Relaxed point defects in Ge2MgLi4Se7 (Cc)

Each is one defect in a periodic cell, named by the atoms that it adds and removes. Nearby atoms may have rearranged, and its site needn't be the most stable one. Unless it was free, the lattice is the bulk crystal's, which may come from another functional.

Se in place of one Mg atom (Ge8Li16Mg3Se29, charge -2), loosely relaxed in r2SCAN:
56
Lattice="-8.8528 3.571 -0.1212 0.7787 0 -10.6475 -8.8528 -10.7129 -0.1212" pbc="T T T"
Se -5.013 -6.257 -10.533
Se -4.968 1.078 -10.505
Ge -13.153 -4.849 -10.194
Ge -4.316 -1.122 -10.106
Se -9.825 -8.281 -9.907
Se -9.738 -1.195 -9.94
Se -15.117 -6.077 -9.351
Li -9.411 -5.742 -9.255
Li -9.474 1.191 -9.287
Se -6.154 -2.435 -9.226
Se -11.646 -5.068 -8.49
Li -5.6 -5.104 -8.372
Se -2.668 -1.118 -8.419
Li -5.716 2.199 -8.37
Mg -10.807 -9.5 -7.847
Se -11.731 -1.209 -7.692
Se -7.759 1.108 -7.403
Se -7.824 -6.112 -7.322
Li -6.923 -8.381 -6.933
Li -7.017 -1.3 -6.892
Se -12.772 -8.22 -6.708
Li -3.02 -2.447 -6.303
Li -12.127 -5.74 -6.157
Se -8.908 -9.753 -6.055
Se -4.69 -4.335 -6.133
Se -8.928 -2.708 -6.063
Ge -8.407 2.281 -5.526
Ge -8.427 -4.844 -5.447
Se -14.118 -4.626 -5.156
Se -5.104 -1.064 -5.184
Ge -4.679 1.161 -4.772
Se -10.226 1.201 -4.49
Ge -4.839 -5.993 -4.437
Se -10.289 -5.943 -4.433
Li -9.838 -8.41 -4.077
Li -9.791 -1.364 -4.139
Se -6.621 2.347 -3.85
Se -6.787 -4.899 -3.555
Li -14.954 -5.907 -3.186
Li -6.051 -2.359 -3.155
Se -11.958 -9.332 -3.125
Se -11.939 -2.152 -2.998
Mg -11.207 -4.553 -2.446
Mg -2.398 -1.017 -2.402
Se -8.195 -8.507 -2.171
Se -8.07 -1.261 -2.239
Li -7.514 1.093 -1.662
Li -7.628 -6.193 -1.534
Se -13.149 -5.99 -1.477
Se -4.293 -2.389 -1.292
Li -12.599 -8.377 -0.857
Se -9.33 -4.539 -0.662
Se -9.417 2.506 -0.679
Li -12.628 -1.28 -0.627
Ge -8.743 -2.274 -0.263
Ge -8.843 -9.549 -0.211

Se in place of one Mg atom (Ge8Li16Mg3Se29, charge +1, atomic moments summing to 0.6 μB), relaxed in r2SCAN:
56
Lattice="-8.8528 3.571 -0.1212 0.7787 0 -10.6475 -8.8528 -10.7129 -0.1212" pbc="T T T"
Se -4.946 -6.094 -10.426
Se -4.977 0.989 -10.428
Ge -13.233 -4.742 -10.202
Ge -4.276 -1.185 -10.083
Se -9.657 -1.254 -9.881
Se -9.945 -8.408 -9.828
Li -9.515 -5.916 -9.357
Li -9.42 1.337 -9.371
Se -15.141 -5.949 -9.304
Se -6.144 -2.513 -9.244
Se -11.66 -4.968 -8.451
Li -5.787 2.254 -8.383
Li -5.671 -4.985 -8.331
Se -2.74 -1.452 -8.309
Mg -2.019 0.946 -7.692
Se -10.559 -2.172 -7.641
Se -7.828 -5.882 -7.452
Se -7.846 1.198 -7.43
Li -6.849 -1.053 -7.14
Li -7.101 -8.264 -6.969
Se -12.804 -8.353 -6.763
Se -4.012 -4.784 -6.425
Li -12.354 -5.872 -6.184
Se -8.988 -9.717 -6.033
Se -8.819 -2.443 -5.981
Li -3.384 -2.298 -6.005
Ge -8.465 -4.853 -5.512
Ge -8.46 2.338 -5.517
Se -14.302 -4.643 -5.166
Se -5.362 -1.037 -5.127
Ge -4.751 1.178 -4.759
Ge -4.828 -6.045 -4.61
Se -10.362 -5.829 -4.568
Se -10.306 1.281 -4.492
Li -9.883 -8.353 -4.071
Li -9.974 -1.17 -3.981
Se -6.666 2.376 -3.865
Se -6.713 -4.693 -3.82
Se -12.029 -9.271 -3.137
Li -15.067 -5.871 -3.103
Se -12.05 -2.207 -3.044
Li -6.042 -2.209 -3.024
Mg -11.278 -4.581 -2.461
Mg -2.363 -0.908 -2.375
Se -8.193 -1.269 -2.168
Se -8.254 -8.326 -2.114
Li -7.43 -6.041 -1.62
Li -7.45 1.103 -1.647
Se -13.205 -5.972 -1.397
Se -4.233 -2.385 -1.291
Li -12.674 -8.412 -0.832
Se -9.355 -4.664 -0.717
Li -12.613 -1.25 -0.747
Se -9.335 2.59 -0.723
Ge -8.678 -2.484 -0.272
Ge -8.869 -9.451 -0.196

Se in place of one Mg atom (Ge8Li16Mg3Se29, charge +3, atomic moments summing to 0.6 μB), loosely relaxed in r2SCAN:
56
Lattice="-8.8528 3.571 -0.1212 0.7787 0 -10.6475 -8.8528 -10.7129 -0.1212" pbc="T T T"
Ge -7.808 -2.582 -10.734
Se -9.439 -0.857 -10.612
Se -4.855 -6.009 -10.403
Se -4.962 1.02 -10.358
Ge -13.284 -4.673 -10.224
Ge -4.235 -1.136 -10.06
Se -9.95 -8.374 -9.816
Li -9.293 1.547 -9.399
Se -15.13 -5.896 -9.291
Li -9.468 -5.925 -9.284
Se -6.1 -2.491 -9.131
Li -5.823 -5.038 -8.369
Se -11.699 -4.921 -8.35
Se -2.68 -1.505 -8.341
Li -5.859 2.241 -8.33
Mg -1.998 0.924 -7.7
Se -11.039 -2.688 -7.525
Se -7.844 -6.049 -7.38
Se -7.912 1.127 -7.414
Li -6.923 -1.075 -7.087
Li -7.082 -8.388 -6.886
Se -12.813 -8.413 -6.802
Se -4.002 -4.913 -6.542
Li -12.271 -6.05 -6.065
Se -9.008 -9.772 -6.01
Se -8.82 -2.598 -6.002
Li -3.299 -2.253 -6.001
Ge -8.469 -4.937 -5.48
Ge -8.476 2.295 -5.501
Se -5.364 -1.06 -5.157
Se -14.226 -4.754 -5.142
Ge -4.741 1.165 -4.774
Ge -4.799 -6.161 -4.606
Se -10.32 -5.903 -4.459
Se -10.293 1.234 -4.414
Li -9.94 -1.228 -4.151
Li -9.836 -8.415 -4.025
Se -6.638 -4.756 -3.861
Se -6.641 2.378 -3.897
Li -5.925 -2.336 -3.164
Se -12.046 -9.245 -3.142
Se -11.998 -2.195 -3.122
Li -15.053 -5.884 -3.036
Mg -11.282 -4.562 -2.465
Mg -2.371 -0.86 -2.373
Se -8.19 -8.217 -2.098
Se -8.627 -0.928 -1.828
Li -7.34 -5.984 -1.584
Li -7.318 1.347 -1.615
Se -13.152 -5.942 -1.31
Se -4.293 -2.313 -1.31
Li -12.648 -1.184 -0.925
Li -12.662 -8.425 -0.818
Se -9.291 2.713 -0.775
Se -9.331 -4.651 -0.685
Ge -8.851 -9.342 -0.206

Se in place of one Mg atom (Ge8Li16Mg3Se29, charge -1, atomic moments summing to 0.6 μB), loosely relaxed in r2SCAN:
56
Lattice="-8.8528 3.571 -0.1212 0.7787 0 -10.6475 -8.8528 -10.7129 -0.1212" pbc="T T T"
Se -4.935 1.025 -10.444
Se -4.86 -6.207 -10.346
Ge -13.14 -4.882 -10.166
Ge -4.287 -1.172 -10.074
Se -9.858 -8.342 -9.865
Se -9.673 -1.239 -9.934
Li -9.376 -5.793 -9.353
Li -9.432 1.22 -9.374
Se -15.137 -6.041 -9.345
Se -6.154 -2.472 -9.232
Se -11.637 -5.407 -8.521
Li -5.724 2.24 -8.365
Li -5.75 -5.004 -8.34
Se -2.682 -1.314 -8.345
Mg -10.861 -9.618 -7.839
Se -11.157 -1.695 -7.598
Se -7.836 -5.965 -7.355
Se -7.805 1.2 -7.436
Li -7.045 -8.312 -6.986
Li -7.086 -1.182 -7.037
Se -12.801 -8.292 -6.693
Se -4.281 -4.533 -6.312
Li -12.211 -5.764 -6.161
Li -3.313 -2.19 -6.062
Se -8.976 -9.718 -6.024
Se -8.964 -2.551 -5.98
Ge -8.486 -4.784 -5.467
Ge -8.452 2.322 -5.529
Se -14.198 -4.621 -5.225
Se -5.335 -1.053 -5.159
Ge -4.746 1.151 -4.754
Ge -4.844 -6.012 -4.536
Se -10.322 -5.9 -4.486
Se -10.292 1.238 -4.513
Li -9.888 -8.385 -4.037
Li -9.843 -1.248 -4.014
Se -6.668 2.369 -3.85
Se -6.734 -4.81 -3.666
Li -15.047 -5.854 -3.211
Li -6.003 -2.344 -3.092
Se -11.983 -2.202 -3.044
Se -3.175 1.364 -2.988
Mg -11.225 -4.59 -2.445
Mg -2.379 -0.992 -2.379
Se -8.04 -1.258 -2.237
Se -8.221 -8.363 -2.135
Li -7.44 1.096 -1.643
Li -7.389 -6.112 -1.485
Se -13.217 -5.961 -1.513
Se -4.249 -2.412 -1.269
Li -12.621 -8.339 -0.831
Se -9.268 -4.586 -0.736
Li -12.55 -1.302 -0.713
Se -9.357 2.538 -0.73
Ge -8.699 -2.339 -0.304
Ge -8.844 -9.503 -0.217

Se in place of one Ge atom (Ge7Li16Mg4Se29, charge +2), loosely relaxed in r2SCAN:
56
Lattice="-8.8528 3.571 -0.1212 0.7787 0 -10.6475 -8.8528 -10.7129 -0.1212" pbc="T T T"
Se -5.138 0.929 -10.601
Ge -8.07 -2.477 -10.478
Se -4.617 -6.037 -10.363
Ge -13.129 -4.745 -10.205
Ge -4.341 -1.18 -10.099
Se -9.993 -8.456 -9.864
Se -9.802 -1.211 -9.549
Se -15.09 -5.976 -9.42
Li -9.414 1.372 -9.404
Li -9.491 -6.094 -9.174
Se -6.15 -2.414 -9.051
Li -5.791 2.187 -8.472
Se -11.662 -5.141 -8.387
Li -5.7 -4.927 -8.361
Se -2.766 -1.441 -8.352
Mg -10.906 -2.797 -7.859
Mg -2.016 0.95 -7.686
Se -7.713 -6.046 -7.384
Se -7.873 1.261 -7.428
Li -7.118 -8.426 -7.136
Li -7.032 -1.041 -6.97
Se -12.844 -8.382 -6.799
Se -3.868 -4.84 -6.41
Se -8.875 -2.689 -6.217
Li -12.293 -6.001 -6.101
Se -9.005 -9.629 -6.015
Li -3.41 -2.143 -5.972
Ge -8.505 -4.899 -5.568
Ge -8.455 2.433 -5.54
Se -14.336 -4.604 -5.255
Se -5.426 -0.989 -5.062
Li -10.356 -1.096 -4.99
Ge -4.769 1.217 -4.755
Se -4.779 -6.072 -4.556
Se -10.335 -5.854 -4.465
Se -10.261 1.341 -4.464
Li -9.863 -8.348 -4.001
Se -6.641 2.522 -3.906
Se -6.732 -4.788 -3.815
Se -12.051 -9.229 -3.14
Li -6.234 -2.253 -3.08
Li -15.064 -5.744 -3.034
Se -10.773 -2.005 -2.68
Mg -2.51 -0.897 -2.387
Mg -10.886 -4.599 -2.254
Se -8.246 -8.165 -2.066
Se -8.572 -1.43 -1.99
Li -7.655 1.179 -1.889
Se -13.077 -5.813 -1.484
Li -7.249 -5.984 -1.378
Se -4.39 -2.411 -1.333
Li -12.779 -8.349 -0.873
Li -12.261 -1.13 -0.755
Se -9.405 2.631 -0.799
Se -9.196 -4.728 -0.35
Ge -8.884 -9.429 -0.242

Se in place of one Ge atom (Ge7Li16Mg4Se29, charge +1, atomic moments summing to 0.6 μB), loosely relaxed in r2SCAN:
56
Lattice="-8.8528 3.571 -0.1212 0.7787 0 -10.6475 -8.8528 -10.7129 -0.1212" pbc="T T T"
Se -5.135 0.974 -10.604
Ge -8.105 -2.466 -10.531
Se -4.705 -6.05 -10.405
Ge -13.143 -4.737 -10.213
Ge -4.366 -1.154 -10.12
Se -9.98 -8.411 -9.859
Se -9.849 -1.228 -9.593
Se -15.107 -5.949 -9.387
Li -9.444 1.327 -9.382
Li -9.416 -6.073 -9.069
Se -6.176 -2.411 -9.091
Li -5.805 2.217 -8.472
Se -11.649 -5.129 -8.416
Se -2.781 -1.394 -8.376
Li -5.635 -4.942 -8.303
Mg -10.812 -2.82 -7.833
Mg -2.003 0.974 -7.693
Se -7.868 1.239 -7.427
Se -7.666 -6.019 -7.271
Li -7.003 -8.385 -6.985
Li -7.026 -1.071 -6.955
Se -12.848 -8.387 -6.803
Se -3.701 -4.834 -6.53
Se -8.846 -2.674 -6.177
Li -12.208 -6.021 -6.137
Se -8.977 -9.641 -6.031
Li -3.402 -2.223 -6.03
Ge -8.455 2.414 -5.538
Ge -8.43 -4.857 -5.42
Se -14.142 -4.69 -5.225
Li -10.429 -1.107 -5.061
Se -5.382 -1.019 -5.072
Ge -4.767 1.196 -4.762
Se -4.715 -6.056 -4.644
Se -10.332 -5.86 -4.465
Se -10.271 1.34 -4.473
Li -9.855 -8.337 -4.019
Se -6.653 2.469 -3.889
Se -6.849 -4.69 -3.626
Se -12.042 -9.235 -3.149
Li -15.038 -5.751 -3.088
Li -6.318 -2.247 -3.101
Se -10.848 -1.991 -2.753
Mg -2.511 -0.904 -2.392
Mg -10.946 -4.578 -2.306
Se -8.238 -8.226 -2.076
Se -8.628 -1.403 -2.019
Li -7.69 1.155 -1.846
Se -13.106 -5.831 -1.48
Li -7.363 -5.984 -1.411
Se -4.421 -2.381 -1.355
Li -12.757 -8.338 -0.875
Li -12.34 -1.161 -0.802
Se -9.437 2.622 -0.761
Se -9.293 -4.715 -0.344
Ge -8.888 -9.435 -0.222

Li in place of one Se atom (Ge8Li17Mg4Se27, charge +1), relaxed in r2SCAN:
56
Lattice="-8.8528 3.571 -0.1212 0.7787 0 -10.6475 -8.8528 -10.7129 -0.1212" pbc="T T T"
Ge -8.059 -2.301 -10.763
Ge -8.098 -9.56 -10.74
Se -5.127 -6.082 -10.292
Se -4.936 1.095 -10.333
Li -7.587 -6.766 -10.244
Li -10.354 -5.831 -10.216
Ge -13.241 -4.711 -10.044
Ge -4.337 -1.115 -9.98
Se -9.966 -1.324 -9.795
Se -9.795 -8.302 -9.621
Li -9.494 1.168 -9.277
Se -15.129 -5.979 -9.19
Se -6.283 -2.309 -9.079
Se -11.655 -4.957 -8.329
Se -2.742 -1.36 -8.251
Li -5.604 -4.674 -8.244
Li -5.743 2.184 -8.224
Mg -10.747 -2.611 -7.684
Mg -2.037 0.999 -7.523
Se -7.843 1.217 -7.341
Li -7.037 -8.384 -6.76
Li -7.087 -1.114 -6.803
Se -12.798 -8.301 -6.613
Se -3.829 -4.782 -6.538
Li -12.188 -5.904 -5.972
Se -8.845 -2.747 -6.046
Li -3.355 -2.316 -5.958
Se -8.993 -9.701 -5.874
Ge -8.206 -5.1 -5.79
Ge -8.455 2.331 -5.417
Se -14.147 -4.543 -5.109
Se -5.303 -1.01 -5.008
Ge -4.658 -5.9 -4.618
Ge -4.736 1.196 -4.627
Se -10.146 -5.936 -4.496
Se -10.259 1.207 -4.411
Li -9.737 -1.352 -4.088
Li -9.889 -8.353 -3.909
Se -6.526 -4.618 -3.904
Se -6.646 2.433 -3.762
Li -15.017 -5.757 -3.069
Se -12.012 -9.297 -2.993
Li -6.149 -2.183 -2.952
Se -11.907 -2.122 -3.019
Mg -11.132 -4.519 -2.623
Mg -2.458 -0.996 -2.346
Se -8.225 -1.165 -2.017
Se -8.247 -8.26 -1.907
Li -7.271 -5.846 -1.876
Li -7.413 1.16 -1.549
Se -13.118 -5.846 -1.285
Se -4.359 -2.363 -1.183
Li -12.709 -1.245 -0.784
Li -12.607 -8.375 -0.715
Se -9.261 -4.585 -0.719
Se -9.407 2.542 -0.641

Li in place of one Se atom (Ge8Li17Mg4Se27, charge +3), loosely relaxed in r2SCAN:
56
Lattice="-8.8528 3.571 -0.1212 0.7787 0 -10.6475 -8.8528 -10.7129 -0.1212" pbc="T T T"
Ge -8.072 -2.434 -10.716
Se -5.16 0.931 -10.411
Se -4.943 -5.992 -10.333
Ge -4.375 -1.209 -10.006
Se -9.936 -8.448 -9.764
Se -9.81 -1.252 -9.681
Ge -13.471 -4.423 -9.546
Li -9.388 -6.014 -9.436
Li -9.482 1.297 -9.377
Se -15.054 -6.096 -9.348
Se -6.255 -2.465 -9.106
Se -11.551 -4.95 -8.427
Se -2.772 -1.441 -8.292
Li -5.636 -4.783 -8.176
Li -5.803 1.925 -8.208
Mg -10.701 -2.578 -7.666
Mg -1.977 0.9 -7.567
Se -7.711 -6.006 -7.502
Se -7.993 1.133 -7.337
Li -7.033 -8.409 -6.969
Li -7.093 -1.152 -6.864
Se -12.803 -8.417 -6.693
Se -3.779 -4.802 -6.463
Li -12.039 -6.076 -6.184
Li -3.465 -2.256 -6.021
Se -8.907 -9.688 -5.892
Se -8.927 -2.69 -5.748
Ge -8.309 -4.971 -5.558
Ge -8.503 2.299 -5.431
Se -14.02 -4.748 -5.289
Se -5.383 -1.035 -5.024
Ge -13.502 -2.511 -4.83
Ge -4.779 1.162 -4.672
Se -10.148 -5.912 -4.416
Se -1.613 -2.092 -4.312
Li -15.881 -5.863 -4.001
Li -9.915 -8.401 -3.904
Li -10.315 -0.905 -3.945
Se -6.556 -4.891 -3.848
Se -6.72 2.325 -3.784
Li -12.431 -5.026 -3.311
Mg -9.68 -3.586 -3.132
Se -12.111 -9.133 -3.012
Li -6.103 -2.28 -2.989
Se -12.1 -2.527 -2.92
Mg -2.493 -0.814 -2.258
Se -8.345 -1.446 -2.15
Se -8.183 -8.243 -2.03
Li -7.564 0.988 -1.706
Li -7.484 -5.945 -1.517
Se -4.32 -2.381 -1.235
Se -9.482 -4.599 -0.74
Li -12.465 -1.19 -0.714
Se -9.35 2.597 -0.71
Li -12.724 -8.719 -0.647
Ge -8.896 -9.459 -0.226

Li in place of one Se atom (Ge8Li17Mg4Se27, charge -1), loosely relaxed in r2SCAN:
56
Lattice="-8.8528 3.571 -0.1212 0.7787 0 -10.6475 -8.8528 -10.7129 -0.1212" pbc="T T T"
Se -5.022 1.025 -10.482
Se -4.859 -6.075 -10.376
Ge -7.968 -9.288 -10.245
Ge -4.329 -1.157 -10.058
Ge -13.495 -4.87 -9.942
Se -9.844 -1.236 -9.863
Se -10.181 -8.328 -9.815
Li -9.454 1.258 -9.396
Li -9.526 -5.947 -9.269
Se -6.232 -2.396 -9.186
Se -11.542 -4.917 -8.393
Li -5.678 -4.894 -8.387
Se -2.752 -1.349 -8.301
Li -5.774 1.897 -8.256
Mg -10.855 -2.597 -7.867
Mg -10.894 -9.653 -7.792
Se -7.756 -5.949 -7.43
Se -7.922 1.107 -7.327
Li -7.016 -8.279 -6.968
Li -7.037 -1.212 -6.915
Se -12.852 -8.331 -6.683
Se -3.855 -4.673 -6.602
Li -12.067 -5.894 -6.195
Se -8.931 -9.712 -6.037
Se -8.954 -2.602 -6.035
Li -3.329 -2.25 -5.969
Ge -8.418 -4.834 -5.512
Se -14.067 -4.58 -5.365
Ge -8.45 2.338 -5.442
Se -5.338 -1.025 -5.062
Ge -4.664 -5.944 -4.789
Ge -4.708 1.17 -4.656
Se -10.223 -5.928 -4.454
Se -10.273 1.303 -4.362
Li -9.844 -1.26 -4.055
Li -9.698 -8.376 -3.944
Se -6.594 -4.797 -3.855
Se -6.63 2.444 -3.795
Li -14.912 -5.201 -3.176
Se -11.924 -9.29 -3.104
Se -11.967 -2.225 -3.125
Li -6.023 -2.334 -3.012
Mg -11.317 -4.648 -2.429
Se -8.158 -1.404 -2.16
Mg -2.221 -0.882 -2.17
Se -8.245 -8.38 -1.891
Li -7.619 0.939 -1.648
Li -15.782 -6.931 -1.467
Li -7.398 -6.038 -1.49
Se -13.304 -5.958 -1.433
Se -4.217 -2.323 -1.251
Li -12.705 -8.332 -0.907
Li -12.618 -1.272 -0.836
Se -9.395 -4.643 -0.652
Se -9.193 2.624 -0.57
Ge -8.838 -2.416 -0.195

Li in place of one Se atom (Ge8Li17Mg4Se27, charge -3), loosely relaxed in r2SCAN:
56
Lattice="-8.8528 3.571 -0.1212 0.7787 0 -10.6475 -8.8528 -10.7129 -0.1212" pbc="T T T"
Se -5.152 -6.008 -10.468
Se -4.871 1.164 -10.351
Li -10.196 -5.814 -10.298
Se -9.92 -8.377 -10.044
Ge -4.357 -1.067 -9.998
Ge -13.115 -4.571 -9.771
Se -9.985 -1.267 -9.783
Se -15.181 -6.072 -9.388
Li -9.449 1.242 -9.222
Se -6.336 -2.164 -9.045
Li -5.642 -4.662 -8.505
Se -2.759 -1.296 -8.275
Li -5.928 2.22 -8.301
Li -8.91 -7.033 -7.954
Se -10.557 -5.143 -7.991
Mg -10.945 -9.536 -7.884
Mg -10.578 -2.66 -7.609
Se -8.021 1.532 -7.208
Li -15.565 -5.778 -6.862
Li -7.236 -0.788 -6.797
Se -12.907 -8.266 -6.706
Se -3.911 -4.968 -6.685
Se -9.055 -8.93 -6.367
Li -3.498 -2.446 -6.06
Li -11.886 -5.961 -6.042
Ge -8.393 -5.01 -5.879
Se -8.765 -2.557 -5.861
Se -13.952 -4.694 -5.158
Se -5.362 -0.99 -5.128
Ge -8.729 2.693 -5.143
Ge -4.684 -5.993 -4.664
Ge -4.671 1.184 -4.644
Se -10.572 1.038 -4.476
Se -10.1 -5.852 -4.305
Li -9.726 -8.299 -4.094
Li -9.78 -1.253 -3.969
Se -6.537 -4.817 -3.844
Se -6.415 2.403 -3.657
Li -6.216 -2.311 -3.104
Se -11.941 -2.114 -3.056
Se -2.904 1.256 -3.062
Li -14.711 -5.891 -3.022
Mg -11.19 -4.459 -2.534
Mg -2.455 -1.171 -2.391
Se -8.089 -8.541 -2.167
Se -8.157 -1.056 -2.011
Li -7.437 -6.094 -1.788
Li -7.349 1.268 -1.564
Se -12.966 -5.764 -1.214
Se -4.459 -2.34 -1.21
Li -12.658 -8.308 -1.109
Se -9.214 -4.445 -0.795
Li -3.946 -4.823 -0.694
Se -9.438 2.443 -0.703
Ge -8.838 -9.601 -0.245
Ge -8.852 -2.226 -0.148

Li in place of one Ge atom (Ge7Li17Mg4Se28, charge -3), loosely relaxed in r2SCAN:
56
Lattice="-8.8528 3.571 -0.1212 0.7787 0 -10.6475 -8.8528 -10.7129 -0.1212" pbc="T T T"
Se -5.012 -6.149 -10.477
Se -4.898 1.104 -10.373
Ge -13.195 -4.744 -10.201
Ge -4.327 -1.135 -10.003
Se -9.866 -8.347 -9.832
Se -9.81 -1.238 -9.785
Se -15.115 -5.965 -9.251
Li -9.377 -5.793 -9.339
Li -9.452 1.206 -9.31
Se -6.223 -2.374 -9.15
Se -11.612 -4.992 -8.463
Li -5.764 -4.965 -8.35
Se -2.667 -1.279 -8.315
Li -5.745 2.274 -8.32
Mg -10.766 -9.662 -7.784
Mg -10.932 -2.538 -7.806
Se -7.781 1.176 -7.38
Se -7.875 -6.001 -7.325
Se -3.874 -4.656 -6.909
Li -7.086 -1.237 -6.907
Se -12.763 -8.409 -6.7
Li -6.815 -8.201 -6.649
Li -12.249 -5.95 -6.157
Li -3.312 -2.46 -6.137
Se -8.883 -9.702 -5.989
Se -9.035 -2.583 -6.038
Ge -8.436 2.322 -5.476
Ge -8.451 -4.783 -5.39
Se -5.267 -1.135 -5.102
Se -13.981 -4.748 -5.014
Li -4.695 -5.789 -4.864
Ge -4.707 1.071 -4.72
Se -10.344 -5.904 -4.474
Se -10.249 1.209 -4.492
Li -9.865 -8.336 -4.01
Li -9.808 -1.37 -3.908
Se -6.747 -4.695 -3.832
Se -6.622 2.288 -3.817
Mg -12.108 -4.34 -3.263
Li -15.017 -5.92 -3.193
Li -6.175 -2.389 -3.016
Se -11.965 -1.898 -3.018
Se -3.121 1.318 -2.971
Mg -2.387 -1.083 -2.337
Se -8.194 -8.378 -2.094
Se -8.093 -1.12 -2.059
Li -7.524 -5.907 -1.745
Li -7.405 1.162 -1.533
Se -13.203 -5.97 -1.402
Se -4.316 -2.381 -1.195
Li -12.59 -8.358 -0.847
Li -12.543 -1.35 -0.755
Se -9.372 -4.528 -0.697
Se -9.343 2.564 -0.658
Ge -8.809 -9.469 -0.163
Ge -8.811 -2.35 -0.224

Li in place of one Ge atom (Ge7Li17Mg4Se28, charge -2, atomic moments summing to 0.6 μB), loosely relaxed in r2SCAN:
56
Lattice="-8.8528 3.571 -0.1212 0.7787 0 -10.6475 -8.8528 -10.7129 -0.1212" pbc="T T T"
Se -4.997 -6.137 -10.451
Se -4.919 1.106 -10.389
Ge -13.19 -4.748 -10.183
Ge -4.333 -1.119 -10.043
Se -9.87 -8.341 -9.795
Se -9.847 -1.242 -9.774
Li -9.34 -5.812 -9.314
Li -9.446 1.21 -9.34
Se -15.109 -5.948 -9.224
Se -6.234 -2.361 -9.194
Se -11.583 -4.993 -8.464
Se -2.678 -1.291 -8.35
Li -5.682 -4.913 -8.294
Li -5.762 2.269 -8.326
Mg -10.759 -9.686 -7.767
Mg -10.9 -2.568 -7.812
Se -7.809 1.182 -7.384
Se -7.759 -5.981 -7.302
Li -7.06 -1.209 -6.929
Se -3.787 -4.692 -6.756
Se -12.767 -8.415 -6.729
Li -6.781 -8.23 -6.671
Li -12.208 -5.974 -6.188
Li -3.343 -2.397 -6.157
Se -8.988 -2.609 -6.058
Se -8.857 -9.693 -5.992
Ge -8.446 2.324 -5.475
Ge -8.371 -4.791 -5.374
Se -5.279 -1.107 -5.096
Se -13.96 -4.816 -4.987
Li -4.78 -5.907 -4.912
Ge -4.719 1.105 -4.734
Se -10.271 -5.942 -4.519
Se -10.311 1.282 -4.49
Li -9.856 -1.261 -4.106
Li -9.831 -8.366 -4.011
Se -6.671 -4.686 -3.757
Se -6.648 2.282 -3.816
Mg -12.084 -4.578 -3.266
Se -11.986 -9.32 -3.102
Li -15.065 -5.927 -3.147
Li -6.257 -2.303 -3.046
Se -11.845 -2.117 -2.927
Mg -2.387 -0.981 -2.328
Se -8.207 -8.341 -2.061
Se -8.234 -1.111 -2.098
Li -7.528 -5.894 -1.693
Li -7.425 1.15 -1.555
Se -13.231 -6.005 -1.377
Se -4.349 -2.329 -1.279
Li -12.587 -8.368 -0.812
Se -9.462 -4.524 -0.731
Li -12.61 -1.248 -0.728
Se -9.342 2.583 -0.668
Ge -8.862 -2.353 -0.23
Ge -8.819 -9.457 -0.131

Mg in place of one Se atom (Ge8Li16Mg5Se27, charge +2), loosely relaxed in r2SCAN:
56
Lattice="-8.8528 3.571 -0.1212 0.7787 0 -10.6475 -8.8528 -10.7129 -0.1212" pbc="T T T"
Ge -7.913 -9.54 -10.758
Ge -8.097 -2.44 -10.67
Se -4.798 -6.228 -10.456
Se -5.117 0.983 -10.477
Ge -12.983 -5.07 -10.317
Ge -4.343 -1.151 -10.036
Se -9.844 -8.458 -9.887
Se -9.808 -1.201 -9.666
Li -9.439 1.346 -9.429
Se -15.044 -6.032 -9.229
Li -9.489 -6.05 -9.114
Se -6.209 -2.467 -9.137
Li -5.629 -4.941 -8.43
Se -11.648 -5.074 -8.301
Se -2.73 -1.364 -8.323
Li -5.805 2.175 -8.341
Mg -10.767 -2.749 -7.805
Mg -1.922 0.997 -7.65
Se -7.62 -6.079 -7.406
Se -7.904 1.152 -7.411
Li -6.814 -8.411 -6.864
Li -7.097 -1.177 -6.919
Se -12.775 -8.379 -6.734
Se -3.795 -4.816 -6.621
Li -3.422 -2.288 -6.091
Li -12.087 -6.032 -6.001
Se -8.855 -9.698 -5.922
Se -8.955 -2.703 -5.884
Ge -8.3 -4.951 -5.533
Ge -8.466 2.267 -5.496
Se -5.352 -1.079 -5.086
Se -13.977 -4.686 -4.877
Ge -4.626 -5.95 -4.779
Ge -4.718 1.122 -4.758
Se -10.108 -5.876 -4.36
Se -1.551 -2.186 -4.371
Li -10.055 -1.018 -4.151
Li -15.999 -5.999 -4.117
Li -9.834 -8.351 -3.896
Se -6.527 -4.837 -3.815
Se -6.681 2.246 -3.829
Se -12.043 -9.215 -3.093
Li -6.06 -2.289 -3.01
Se -12.085 -2.228 -2.974
Mg -9.957 -3.733 -2.938
Mg -2.431 -0.865 -2.318
Mg -14.174 -3.925 -2.227
Se -8.351 -1.621 -2.171
Se -7.956 -8.295 -2.007
Li -7.566 0.876 -1.751
Li -7.68 -5.898 -1.167
Se -4.292 -2.343 -1.246
Li -12.681 -8.605 -0.767
Se -9.28 2.583 -0.807
Li -12.552 -1.129 -0.632
Se -9.669 -4.595 -0.519
